Relaxed surfaces of KNa3Ga4Te8 (P422)

Miller indices refer to the conventional cell with roughly a = 8.3 Å, c = 6.8 Å. A slab's termination, or an adsorbate's site, needn't be the most stable one. Unless it was free, the lattice is the bulk crystal's, which may come from another functional.

A (100) slab (8 Ga, 2 K, 6 Na and 16 Te atoms), relaxed in r2SCAN+rVV10 with the first 12 atoms held:
32
Lattice="6.8509 0 0 0 8.2432 0 0 0 30.7801" pbc="T T F"
K 0 0 13.302
Na 3.425 0 13.302
Ga 0 4.122 13.302
Ga 3.425 4.122 13.302
Te 1.726 2.721 14.757
Te 5.125 5.522 14.757
Te 5.125 1.455 16.023
Te 1.726 6.789 16.023
Ga 0 0 17.424
Ga 3.425 0 17.424
Na 0 4.122 17.424
Na 3.425 4.122 17.424
Te 5.147 1.512 7.68
Te 1.704 6.731 7.68
Ga 0 0 9.006
Ga 3.425 0 8.981
Na 0 4.122 9.449
Na 3.425 4.122 9.42
Te 1.729 1.453 10.441
Te 5.121 6.79 10.441
Te 5.121 2.689 11.879
Te 1.73 5.554 11.879
Te 1.709 1.476 18.806
Te 5.142 6.767 18.806
Te 5.137 2.714 20.197
Te 1.714 5.529 20.197
Na 3.425 0 21.068
K 0 0 21.69
Ga 0 4.122 21.705
Ga 3.425 4.122 21.66
Te 1.745 2.702 23.081
Te 5.105 5.542 23.081

A (112) slab (16 Ga, 4 K, 12 Na and 32 Te atoms), relaxed in r2SCAN+rVV10 with the first 24 atoms held:
64
Lattice="11.6576 0 0 0 13.5216 0 0 0 27.373" pbc="T T F"
Te 0.895 0.051 12.217
Te 4.933 0.117 12.179
K 0 3.471 12.21
Na 5.829 3.471 12.21
Te 4.933 6.826 12.241
Te 0.895 6.891 12.202
Na 0 10.232 12.21
Na 5.829 10.232 12.21
Te 8.705 5.118 13.245
Te 8.781 11.865 13.221
Ga 2.914 0.959 13.686
Ga 8.743 0.959 13.686
Ga 2.914 7.719 13.686
Ga 8.743 7.719 13.686
Te 2.876 10.321 14.128
Te 2.952 3.574 14.152
Te 10.762 8.613 15.132
Te 10.762 1.8 15.194
Te 6.724 1.866 15.156
Na 0 5.207 15.163
Na 5.829 5.207 15.163
Te 6.724 8.547 15.171
Na 0 11.968 15.163
K 5.829 11.968 15.163
Te 2.497 0.274 8.262
Te 2.451 7.075 8.266
Ga 1.187 4.893 8.729
Te 10.287 11.547 8.721
Te 10.319 4.735 8.753
Ga 1.161 11.666 8.762
K 5.815 8.321 8.901
Na 11.257 1.271 9.246
Na 5.991 1.492 9.309
Na 11.261 8.046 9.317
Te 6.527 11.849 9.348
Te 6.531 4.877 9.389
Te 2.811 3.482 10.158
Te 2.683 10.232 10.279
Ga 8.491 5.812 10.711
Ga 2.956 6.078 10.739
Ga 8.544 12.593 10.701
Ga 2.947 12.844 10.734
Te 8.72 1.697 11.124
Te 8.7 8.458 11.117
Te 2.891 0.22 16.249
Te 2.871 6.981 16.256
Ga 8.776 2.595 16.639
Ga 8.784 9.36 16.634
Ga 2.715 2.846 16.672
Ga 2.662 9.626 16.662
Te 8.512 5.207 17.094
Te 8.64 11.956 17.215
Te 0.698 3.59 18.025
Te 0.702 10.562 17.984
Na 0.163 0.425 18.064
Na 5.429 0.646 18.127
Na 5.433 7.392 18.056
K 11.644 7.118 18.472
Ga 6.989 3.773 18.611
Ga 7.016 10.546 18.644
Te 4.491 10.704 18.62
Te 4.458 3.891 18.652
Te 8.326 1.643 19.111
Te 8.28 8.364 19.107

A (310) slab (16 Ga, 4 K, 12 Na and 32 Te atoms), relaxed in r2SCAN+rVV10 with the first 36 atoms held:
64
Lattice="6.8509 0 0 0 26.0671 0 0 0 29.5986" pbc="T T F"
Ga 0 3.91 12.21
Ga 3.425 3.91 12.21
Ga 0 16.944 12.21
Ga 3.425 16.944 12.21
Te 1.726 9.992 12.993
Te 5.125 23.094 13.027
Te 1.726 5.733 13.079
Te 5.125 18.733 13.146
Na 0 0 13.513
Na 3.425 0 13.513
K 0 13.034 13.513
Na 3.425 13.034 13.513
Te 5.125 7.335 13.879
Te 1.726 20.334 13.947
Te 5.125 2.973 13.998
Te 1.726 16.075 14.032
Ga 0 9.123 14.816
Ga 3.425 9.123 14.816
Ga 0 22.157 14.816
Ga 3.425 22.157 14.816
Te 1.726 2.172 15.6
Te 5.125 15.274 15.634
Te 1.726 23.98 15.685
Te 5.125 10.912 15.753
K 0 5.213 16.12
Na 3.425 5.213 16.12
Na 0 18.247 16.12
Na 3.425 18.247 16.12
Te 5.125 25.582 16.486
Te 1.726 8.255 16.639
Te 1.726 12.514 16.554
Te 5.125 21.22 16.605
Ga 0 1.303 17.423
Ga 3.425 1.303 17.423
Ga 0 14.337 17.423
Ga 3.425 14.337 17.423
Te 2.062 25.662 7.649
Te 5.419 22.879 8.286
K 0.157 2.435 8.411
Na 3.583 2.045 9.172
Ga 0.295 24.564 9.315
Ga 3.729 24.529 9.396
Te 5.116 4.666 10.308
Te 1.735 17.805 10.39
Te 5.443 0.167 10.502
K 6.812 20.8 10.795
Te 1.967 23.657 11.15
Te 5.112 15.146 11.285
Na 3.391 20.771 11.393
Te 1.707 1.994 11.474
Te 5.108 3.202 18.202
Te 1.71 16.177 18.286
Te 5.178 7.713 18.393
Na 0.01 10.493 18.445
Na 3.424 10.464 18.471
Te 1.788 5.125 19.171
Te 5.141 13.401 19.213
Te 1.707 0.641 19.365
Ga 0.052 6.874 20.201
Ga 3.488 6.879 20.228
Na 0.031 3.164 20.637
Na 3.438 3.125 20.713
Te 1.76 8.668 21.081
Te 5.202 5.751 21.923

A (210) slab (12 Ga, 3 K, 9 Na and 24 Te atoms), relaxed in r2SCAN+rVV10 with the first 18 atoms held:
48
Lattice="6.8509 0 0 0 18.4323 0 0 0 28.607" pbc="T T F"
Te 1.726 7.457 12.153
Te 5.125 9.156 12.719
Te 5.125 17.264 13.334
Na 0 1.843 13.394
Na 3.425 1.843 13.394
Ga 0 11.059 13.394
Ga 3.425 11.059 13.394
Te 5.125 4.855 13.454
Te 5.125 12.963 14.068
Te 1.726 14.662 14.635
Te 1.726 4.289 15.153
K 0 7.373 15.237
Na 3.425 7.373 15.237
Ga 0 16.589 15.237
Ga 3.425 16.589 15.237
Te 1.726 10.457 15.321
Te 1.726 0.084 15.84
Te 5.125 1.783 16.406
Te 2.046 0.651 7.657
K 0.138 3.576 8.025
Te 5.404 16.409 8.671
Na 3.563 3.287 8.843
Ga 0.284 18.218 9.459
Ga 3.716 18.199 9.54
Te 5.083 6.053 9.582
Te 5.432 1.604 10.401
Te 1.677 3.572 11.111
K 6.795 14.697 11.448
Te 1.958 17.571 11.398
Te 1.742 11.719 11.485
Ga 3.409 5.553 11.591
Ga 6.817 5.597 11.565
Na 3.362 14.712 12.038
Na 0.004 12.929 16.798
Na 3.431 12.914 16.824
Ga 6.844 3.652 17.041
Ga 3.379 3.607 17.078
Te 5.172 10.157 17.13
Te 5.144 15.865 17.132
Te 5.077 5.622 17.558
Te 1.783 7.695 18.258
Ga 0.047 9.57 19.035
Te 1.667 3.254 19.085
Ga 3.482 9.58 19.062
Te 1.755 11.47 19.659
Na 0.005 5.959 19.958
Na 3.419 5.905 20.055
Te 5.196 8.693 20.893

A (112) slab (16 Ga, 4 K, 12 Na and 32 Te atoms), relaxed in r2SCAN+rVV10 with the first 24 atoms held:
64
Lattice="11.6576 0 0 0 13.5216 0 0 0 28.2568" pbc="T T F"
Te 6.724 1.866 12.644
Te 10.762 8.613 12.621
Te 10.762 1.8 12.683
Na 0 5.207 12.652
Na 5.829 5.207 12.652
Te 6.724 8.547 12.659
Na 0 11.968 12.652
K 5.829 11.968 12.652
Te 2.876 0.093 13.686
Te 2.952 6.84 13.663
Ga 2.914 2.694 14.128
Ga 8.743 2.694 14.128
Ga 2.914 9.455 14.128
Ga 8.743 9.455 14.128
Te 8.705 5.296 14.57
Te 8.781 12.07 14.594
Na 0 0.181 15.605
Na 5.829 0.181 15.605
Te 0.895 3.522 15.613
Te 4.933 3.588 15.574
K 0 6.942 15.605
Na 5.829 6.942 15.605
Te 4.933 10.297 15.636
Te 0.895 10.362 15.598
Te 2.859 10.271 7.403
Ga 2.86 7.216 7.616
Ga 3.017 12.389 8.709
Te 8.487 9.695 9.194
K 11.453 3.504 9.408
Na 5.335 9.831 9.366
Na 0.271 9.9 9.432
Te 1.044 0.227 9.648
Te 4.956 6.771 9.638
Te 5.064 0.152 9.67
Te 0.766 6.847 9.66
Na 5.952 3.641 9.826
Te 9.451 12.113 10.205
Te 8.665 5.252 10.677
Ga 2.875 7.608 10.878
Ga 8.734 7.791 11.137
Ga 3.034 1 11.214
Te 2.971 3.61 11.644
Te 2.866 10.178 11.577
Ga 8.734 0.127 12.299
Ga 2.906 5.261 15.958
Te 8.799 1.778 16.613
Te 8.694 8.732 16.68
Ga 8.863 4.389 17.043
Ga 2.905 11.119 17.12
Ga 8.703 11.302 17.379
Te 2.836 0.137 17.58
Te 3.622 6.797 18.052
Na 0.123 1.748 18.431
Te 6.873 5.161 18.608
Te 10.892 5.236 18.586
Te 6.595 12.063 18.596
Te 10.785 12.139 18.619
K 5.625 1.884 18.849
Na 6.1 9.01 18.825
Na 11.164 9.079 18.891
Te 2.659 9.215 19.063
Ga 8.846 6.521 19.548
Ga 8.689 11.694 20.641
Te 8.687 8.639 20.854

A (100) slab (12 Ga, 3 K, 9 Na and 24 Te atoms), relaxed in r2SCAN+rVV10 with the first 20 atoms held:
48
Lattice="6.8509 0 0 0 8.2432 0 0 0 39.0232" pbc="T T F"
Te 1.726 2.721 14.757
Te 5.125 5.522 14.757
Te 5.125 1.455 16.023
Te 1.726 6.789 16.023
Ga 0 0 17.424
Ga 3.425 0 17.424
Na 0 4.122 17.424
Na 3.425 4.122 17.424
Te 1.726 1.455 18.825
Te 5.125 6.789 18.825
Te 5.125 2.721 20.091
Te 1.726 5.522 20.091
K 0 0 21.546
Na 3.425 0 21.546
Ga 0 4.122 21.546
Ga 3.425 4.122 21.546
Te 1.726 2.721 23
Te 5.125 5.522 23
Te 5.125 1.455 24.266
Te 1.726 6.789 24.266
Te 5.148 1.514 7.674
Te 1.703 6.729 7.674
Ga 0 0 8.998
Ga 3.425 0 8.969
Na 0 4.122 9.446
Na 3.425 4.122 9.417
Te 1.732 1.456 10.427
Te 5.119 6.787 10.427
Te 5.12 2.697 11.882
Te 1.731 5.546 11.882
K 0 0 13.24
Na 3.425 0 13.239
Ga 0 4.122 13.316
Ga 3.425 4.122 13.318
Ga 0 0 25.654
Ga 3.425 0 25.657
Na 0 4.122 25.722
Na 3.425 4.122 25.726
Te 1.709 1.47 27.048
Te 5.142 6.774 27.048
Te 5.137 2.713 28.447
Te 1.713 5.53 28.447
Na 3.425 0 29.305
K 0 0 29.94
Ga 3.425 4.122 29.909
Ga 0 4.122 29.953
Te 1.745 2.702 31.329
Te 5.105 5.542 31.329
